Relaxed structures from a DFT study of the gas-phase oxidative addition Ru(PhEt) + H2 → RuH2(PhEt); PhEt: ethylbenzene

They can include metastable forms and fragments. Learned potentials proposed many of the starting structures.

A free molecule (8 C, 12 H and 1 Ru atoms, singlet), relaxed in ωB97X-D3(BJ):
21
pbc="F F F"
Ru -1.204 1.416 0.131
C 2.603 -1.088 -0.181
H 2.297 -1.622 -1.095
H 2.422 -1.76 0.673
H 3.686 -0.902 -0.243
C 1.829 0.224 -0.024
H 2.156 0.76 0.88
H 2.028 0.895 -0.873
C 0.341 -0.011 0.064
C -0.29 -0.251 1.326
H 0.291 -0.213 2.249
C -1.689 -0.406 1.367
H -2.194 -0.456 2.335
C -2.475 -0.476 0.171
H -3.559 -0.585 0.241
C -1.859 -0.323 -1.081
H -2.452 -0.334 -1.997
C -0.451 -0.059 -1.133
H 0.031 0.135 -2.093
H -1.388 2.477 -1.052
H -0.124 2.577 0.338

An intermediate (8 C, 12 H and 1 Ru atoms, triplet), relaxed in ωB97X-D3(BJ):
21
pbc="F F F"
Ru -0.172 0.883 1.35
C -1.978 -1.148 -1.286
H -1.807 -2.026 -0.644
H -2.557 -0.415 -0.703
H -2.592 -1.475 -2.14
C -0.664 -0.531 -1.766
H -0.119 -1.26 -2.391
H -0.881 0.33 -2.417
C 0.259 -0.072 -0.657
C 0.671 -0.968 0.374
H 0.277 -1.987 0.387
C 1.544 -0.556 1.414
H 1.835 -1.257 2.197
C 2.035 0.781 1.427
H 2.695 1.115 2.23
C 1.653 1.682 0.397
H 2.009 2.713 0.416
C 0.761 1.261 -0.632
H 0.461 1.963 -1.413
H -1.685 0.096 1.719
H -1.745 0.872 2.136
